Relaxed structures from a DFT study of the aqueous cleavage of the Si-N bond of Si(OSiH3)2(OH)-NHSiH3 (a cluster model of silicon oxynitride) by OH⁻; 3 further explicit waters

They can include metastable forms and fragments. Learned potentials proposed many of the starting structures.

The reactants' complex (18 H, 1 N, 7 O and 4 Si atoms, charge -1, singlet), relaxed in B3LYP-D4 in a continuum of water:
30
pbc="F F F"
O -1.034 1.345 0.854
Si 0.27 0.452 0.818
O 0.432 -0.306 -0.67
Si 1.44 -0.112 -1.96
O 0.234 -0.816 1.875
Si 0.254 -2.454 1.953
N 1.728 1.313 1.133
Si 3.23 0.686 1.709
O -3.255 -0.079 0.756
O -1.637 2.608 -1.377
O -2.311 0.525 -3.105
O -2.052 -1.601 -1.223
H -3.356 -0.52 1.612
H 0.995 -1.052 -3.014
H 2.841 -0.422 -1.581
H 1.379 1.278 -2.475
H 0.898 -2.85 3.228
H -1.132 -2.985 1.923
H 1.016 -3.029 0.818
H 1.666 2.328 1.045
H 3.396 0.804 3.184
H 3.306 -0.753 1.36
H 4.366 1.408 1.079
H -2.423 0.484 0.846
H -1.384 2.144 -0.518
H -0.825 3.044 -1.673
H -2.27 -0.26 -2.518
H -2.063 1.275 -2.515
H -1.138 -1.293 -1.057
H -2.57 -1.164 -0.506

The products' complex (18 H, 1 N, 7 O and 4 Si atoms, charge -1, singlet), relaxed in B3LYP-D4 in a continuum of water:
30
pbc="F F F"
O 1.684 -1.267 0.25
Si 0.94 0.111 -0.241
O 2.031 0.815 -1.256
Si 2.181 1.845 -2.524
O 0.828 1.098 1.082
Si -0.134 2.217 1.799
N -0.026 -2.652 1.938
Si -0.284 -1.774 3.418
O -0.482 -0.091 -0.925
O -1.647 2.17 -1.711
O -0.556 -1.096 -3.393
O -2.242 -1.824 0.03
H 1.134 -1.818 0.878
H 1.878 3.236 -2.104
H 1.26 1.464 -3.625
H 3.58 1.775 -3.01
H 0.195 2.257 3.243
H -1.568 1.878 1.633
H 0.114 3.557 1.21
H 0.332 -3.605 2.031
H -1.101 -2.502 4.428
H 1.03 -1.466 4.033
H -0.985 -0.518 3.066
H -0.076 -0.454 -3.937
H -1.433 2.242 -2.653
H -1.224 1.311 -1.422
H -0.832 -2.655 1.299
H -0.509 -0.719 -2.467
H -2.508 -2.365 -0.728
H -1.581 -1.167 -0.342

An intermediate (18 H, 1 N, 7 O and 4 Si atoms, charge -1, singlet), relaxed in B3LYP-D4 in a continuum of water:
30
pbc="F F F"
O 0.968 1.404 -0.011
Si 0.942 -0.28 -0.278
O 1.613 -0.542 1.342
Si 2.418 0.317 2.458
O 0.26 -0.005 -1.922
Si 0.8 -0.435 -3.402
N -0.443 -1.224 0.183
Si -0.71 -1.895 1.742
O -3.289 1.074 0.585
O 2.305 -0.974 -1.008
O -2.191 1.122 -1.905
O -1.029 2.25 1.777
H 0.712 1.898 -0.803
H 3.632 0.973 1.895
H 2.865 -0.606 3.537
H 1.591 1.377 3.095
H 0.971 -1.904 -3.557
H -0.224 0.002 -4.39
H 2.081 0.225 -3.77
H -1.169 -1.366 -0.514
H -0.783 -0.909 2.852
H -2.049 -2.557 1.687
H 0.258 -2.95 2.147
H -3.418 0.153 0.855
H -1.293 0.695 -1.919
H 2.945 -1.293 -0.357
H -2.92 1.023 -0.333
H -2.705 0.65 -2.578
H -1.834 1.824 1.406
H -0.304 1.95 1.186

An intermediate (18 H, 1 N, 7 O and 4 Si atoms, charge -1, singlet), relaxed in B3LYP-D4 in a continuum of water:
30
pbc="F F F"
O 0.679 -1.23 -1.508
Si 0.015 0.158 -0.817
O -0.796 0.631 -2.273
Si -2.355 0.925 -2.648
O 0.977 1.529 -0.776
Si 1.012 2.885 -1.704
N 1.158 -0.396 0.813
Si 1.423 0.89 2.026
O -1.338 0.082 0.099
O 0.423 -3.702 -0.152
O -0.078 -2.893 2.454
O -1.504 -0.798 2.454
H 0.377 -1.355 -2.421
H -3.209 -0.285 -2.507
H -2.949 2.008 -1.82
H -2.408 1.358 -4.069
H -0.302 3.574 -1.734
H 1.44 2.593 -3.094
H 2.006 3.797 -1.085
H 0.756 -1.235 1.248
H 0.272 1.81 2.066
H 2.665 1.605 1.669
H 1.591 0.25 3.352
H -1.362 -0.247 1.089
H 0.519 -2.859 -0.643
H 0.265 -3.424 0.781
H 0.654 -2.788 3.079
H -1.337 -0.157 3.159
H -0.653 -2.03 2.534
H 2.059 -0.697 0.426
